Relaxed structures: Ni5In3Sn2

Films of Ni5In3Sn2 were cut with (010) or (110) faces. Each has the bulk's composition, and bare surfaces. Indices refer to the conventional cell of the ordered crystal (Cmcm). The in-plane lattice was held at the bulk's, and all atoms relaxed.

Ni5In3Sn2 (Cmcm), relaxed in PBEsol:
{"group": "Cmcm", "cell": {"a": 4.172, "b": 12.658, "c": 11.894}, "sites": [["In", "4a", 0, 0, 0], ["In", "8f", 0, 0.3322, 0.5263], ["Ni", "4c", 0, 0.3384, 0.75], ["Ni", "8f", 0, 0.1561, 0.6372], ["Ni", "8f", 0, 0.4774, 0.1376], ["Sn", "4c", 0, 0.0362, 0.25], ["Sn", "4c", 0, 0.2905, 0.25]]}

The (010) surface of Ni5In3Sn2 (Cmcm), 12.7 Å film, relaxed in r2SCAN:
40
Lattice="11.9611 0 0 0 4.1905 0 0 0 24.6335" pbc="T T F"
Sn 8.971 0 6.576
In 0.36 0 6.757
In 5.621 0 6.757
Ni 7.684 2.095 7.219
Ni 10.258 2.095 7.219
Ni 2.99 0 7.308
Sn 2.99 2.095 8.688
Ni 7.585 0 8.878
Ni 10.356 0 8.878
In 0.044 2.095 9.048
In 5.937 2.095 9.048
Ni 1.65 0 9.486
Ni 4.331 0 9.486
Sn 8.971 2.095 9.613
Ni 1.639 2.095 11.12
Ni 4.342 2.095 11.12
Ni 8.971 0 11.186
In 6.297 0 11.268
In 11.645 0 11.268
Sn 2.99 0 11.816
Sn 8.971 2.095 12.817
In 0.316 2.095 13.366
Ni 2.99 2.095 13.447
In 5.664 2.095 13.366
Ni 7.619 0 13.513
Ni 10.323 0 13.513
Sn 2.99 0 15.021
Ni 7.63 2.095 15.148
Ni 10.311 2.095 15.148
In 6.024 0 15.586
In 11.917 0 15.586
Ni 1.605 2.095 15.755
Ni 4.376 2.095 15.755
Sn 8.971 0 15.946
Ni 8.971 2.095 17.326
Ni 1.703 0 17.414
Ni 4.277 0 17.414
In 6.34 2.095 17.877
In 11.601 2.095 17.877
Sn 2.99 2.095 18.058

The (010) surface of Ni5In3Sn2 (Cmcm), 12.7 Å film, relaxed in PBEsol:
40
Lattice="11.8938 0 0 0 4.1724 0 0 0 24.6335" pbc="T T F"
Sn 8.92 0 6.589
In 0.362 0 6.792
In 5.585 0 6.792
Ni 7.632 2.086 7.231
Ni 10.208 2.086 7.231
Ni 2.973 0 7.322
Sn 2.973 2.086 8.688
Ni 7.547 0 8.888
Ni 10.294 0 8.888
In 0.041 2.086 9.067
In 5.906 2.086 9.067
Ni 1.641 0 9.502
Ni 4.306 0 9.502
Sn 8.92 2.086 9.625
Ni 1.632 2.086 11.121
Ni 4.315 2.086 11.121
Ni 8.92 0 11.191
In 6.265 0 11.273
In 11.575 0 11.273
Sn 2.973 0 11.827
Sn 8.92 2.086 12.806
In 0.318 2.086 13.36
Ni 2.973 2.086 13.443
In 5.629 2.086 13.36
Ni 7.579 0 13.513
Ni 10.262 0 13.513
Sn 2.973 0 15.009
Ni 7.588 2.086 15.132
Ni 10.253 2.086 15.132
In 5.988 0 15.567
In 11.853 0 15.567
Ni 1.6 2.086 15.746
Ni 4.347 2.086 15.746
Sn 8.92 0 15.945
Ni 8.92 2.086 17.312
Ni 1.685 0 17.403
Ni 4.262 0 17.403
In 6.309 2.086 17.842
In 11.532 2.086 17.842
Sn 2.973 2.086 18.044

The (110) surface of Ni5In3Sn2 (Cmcm), 7.9 Å film, relaxed in r2SCAN:
40
Lattice="11.9611 0 0 0 6.6925 0 0 0 20.746" pbc="T T F"
Ni 1.728 6.689 6.722
Ni 4.253 6.689 6.722
In 6.377 5.206 7.037
In 11.564 5.206 7.037
Sn 2.99 4.601 7.26
Ni 8.971 5.29 7.418
In 0.014 1.463 7.949
In 5.967 1.463 7.949
Ni 7.71 3.256 8.004
Ni 10.232 3.256 8.004
Sn 2.99 1.72 8.122
Sn 8.971 0.955 8.396
Ni 1.488 6.039 8.991
Ni 4.492 6.039 8.991
Ni 2.99 3.831 9.736
Sn 8.971 4.561 9.765
In 0.324 3.882 9.873
In 5.657 3.882 9.873
Ni 1.689 1.674 10.387
Ni 4.291 1.674 10.387
Ni 7.67 2.261 10.359
Ni 10.272 2.261 10.359
In 6.304 0.053 10.873
In 11.637 0.053 10.873
Ni 8.971 0.105 11.01
Sn 2.99 6.067 10.981
Ni 7.469 4.589 11.755
Ni 10.473 4.589 11.755
Sn 2.99 2.98 12.35
Sn 8.971 2.215 12.624
Ni 1.729 0.679 12.742
Ni 4.251 0.679 12.742
In 5.994 2.472 12.797
In 11.947 2.472 12.797
Ni 2.99 5.337 13.328
Sn 8.971 6.026 13.486
In 0.397 5.422 13.709
In 5.584 5.422 13.709
Ni 7.708 3.939 14.024
Ni 10.233 3.939 14.024

The (110) surface of Ni5In3Sn2 (Cmcm), 7.9 Å film, relaxed in PBEsol:
40
Lattice="11.8938 0 0 0 6.6641 0 0 0 20.746" pbc="T T F"
Ni 1.727 0.002 6.724
Ni 4.22 0.002 6.724
In 6.337 5.197 7.075
In 11.503 5.197 7.075
Sn 2.973 4.576 7.273
Ni 8.92 5.268 7.411
In 0.018 1.463 7.958
In 5.929 1.463 7.958
Ni 7.669 3.243 8.007
Ni 10.171 3.243 8.007
Sn 2.973 1.703 8.144
Sn 8.92 0.944 8.395
Ni 1.484 6.024 8.999
Ni 4.463 6.024 8.999
Ni 2.973 3.807 9.738
Sn 8.92 4.553 9.758
In 0.33 3.868 9.881
In 5.617 3.868 9.881
Ni 7.623 2.255 10.349
Ni 10.218 2.255 10.349
Ni 1.676 1.663 10.397
Ni 4.271 1.663 10.397
In 6.277 0.05 10.865
In 11.564 0.05 10.865
Ni 8.92 0.111 11.008
Sn 2.973 6.03 10.988
Ni 7.43 4.559 11.747
Ni 10.41 4.559 11.747
Sn 2.973 2.974 12.351
Sn 8.92 2.216 12.602
Ni 1.722 0.676 12.739
Ni 4.224 0.676 12.739
In 5.965 2.455 12.788
In 11.876 2.455 12.788
Ni 2.973 5.315 13.335
Sn 8.92 6.007 13.473
In 0.39 5.386 13.671
In 5.556 5.386 13.671
Ni 7.674 3.917 14.022
Ni 10.167 3.917 14.022
